Relaxed structures from a DFT study of a vacancy of O next to a vacancy of Sr in SrTiO3 (I4/mcm); on the O site with 4 Sr and 2 Ti at a mean 2.49 Å

They can include metastable forms, forms that only their symmetry keeps from distorting, and reference structures, such as a clean host or a free molecule. Many lattices were held, and may come from another functional. Learned potentials proposed many of the starting structures, and made any amorphous part.

A supercell with the defect (77 O, 25 Sr and 26 Ti atoms, charge +1, net moment 1 μB), relaxed in HSE06:
128
Lattice="11.0356 -5.5178 0 8.2767 8.2767 3.913 -2.7588 2.759 11.7386" pbc="T T T"
Ti 11.119 -5.267 0.095
Sr 8.274 -0.01 1.915
Sr 5.55 2.702 1.891
O 8.251 -2.701 1.972
Sr 11.004 -2.683 1.981
Sr 2.826 -0.009 1.995
O 5.507 0.071 1.991
O 11.055 0.07 1.994
O 2.683 2.703 1.986
Ti 8.293 -2.843 3.792
O 4.2 4.078 3.809
O 15.146 4.182 3.827
O 9.304 6.851 3.806
O 4.163 -1.378 3.898
O 9.696 -1.38 3.883
O 6.929 -1.291 3.913
O 12.456 -1.297 3.926
Ti 5.551 -0.033 3.864
Ti 11.037 -0.024 3.874
O 15.157 1.355 3.898
Ti 2.691 2.654 3.862
Ti 8.295 2.749 3.859
Ti 13.88 2.693 3.902
O 9.714 4.106 3.906
O 12.435 4.244 3.944
O 6.994 4.35 3.949
Ti 5.399 5.362 3.873
Ti 11.087 5.441 3.859
O 9.646 -4.1 4
O 1.313 1.445 3.971
O 4.063 1.356 3.982
O 9.598 1.378 3.952
O 12.384 1.449 4
O 6.82 1.498 3.979
Sr 11.031 -2.766 5.838
Sr 2.743 -0.039 5.849
Sr 8.285 0.01 5.813
Sr 11.048 2.738 5.848
O 5.522 5.505 5.847
Sr 13.823 5.49 5.846
O 8.31 -2.623 5.922
O 5.537 -0.047 5.924
O 10.971 -0.038 5.922
Sr 13.761 0.008 5.866
Sr 5.51 2.696 5.874
O 8.282 2.815 5.9
O 13.748 2.829 5.888
O 2.765 2.854 5.882
Sr 8.296 5.456 5.911
O 10.919 5.614 5.858
O 8.335 8.277 5.863
Ti 8.306 -2.754 7.72
Ti 13.874 2.744 7.716
Ti 5.503 5.521 7.702
Ti 5.513 -0.03 7.796
Ti 11.057 0.014 7.799
O 1.402 1.398 7.801
O 4.158 1.435 7.808
O 6.919 1.38 7.818
O 12.418 1.385 7.781
Ti 2.752 2.736 7.753
Ti 8.265 2.749 7.767
O 6.852 4.141 7.838
O 4.118 4.202 7.848
O 12.351 4.164 7.802
Ti 11.045 5.502 7.779
Ti 8.21 8.204 7.796
O 9.663 1.434 7.851
O 15.144 1.399 7.9
O 1.347 4.152 7.876
O 9.612 4.21 7.871
O 6.948 6.857 7.88
O 9.667 6.986 7.871
O 6.885 -1.4 7.998
O 9.613 -1.349 8.029
O 15.1 4.232 7.961
Sr 2.752 -0.022 9.729
Sr 8.269 0.092 9.722
Sr 0.03 2.75 9.724
Sr 5.5 2.761 9.726
Sr 11.048 2.789 9.714
Sr 2.783 5.519 9.718
Sr 13.776 5.521 9.739
Sr 5.517 8.249 9.702
O 5.502 0.115 9.822
O 11.099 0.136 9.84
O 13.699 2.742 9.827
O 2.744 2.754 9.805
O 8.244 2.763 9.812
Sr 8.266 5.49 9.755
O 5.521 5.552 9.813
O 11.059 5.568 9.805
O 8.243 8.285 9.808
O 15.191 4.143 11.645
O 9.699 -1.374 11.671
O 6.913 -1.348 11.652
Ti 5.461 -0.051 11.691
Ti 11.138 0.092 11.707
Ti 2.744 2.737 11.674
Ti 8.248 2.72 11.687
Ti 13.845 2.796 11.666
O 4.157 4.128 11.736
O 9.673 4.152 11.724
Ti 5.515 5.479 11.654
Ti 11.016 5.481 11.701
Ti 8.261 8.246 11.687
O 4.058 1.371 11.791
O 6.87 1.429 11.804
O 9.618 1.386 11.789
O 1.248 1.504 11.781
O 1.414 4.235 11.751
O 6.911 4.19 11.768
O 12.427 4.198 11.782
O 4.088 6.899 11.765
O 6.872 6.942 11.78
O 9.631 6.915 11.76
O 12.396 6.95 11.816
O 6.91 9.717 11.753
O 12.386 1.463 11.929
Sr 13.731 5.537 13.626
Sr 5.521 8.181 13.605
Sr 10.98 2.782 13.652
O 5.474 5.522 13.735
Sr 8.292 5.488 13.664
O 10.982 5.511 13.734
O 8.285 8.34 13.716
O 13.952 2.966 13.8
O 16.427 5.223 13.909
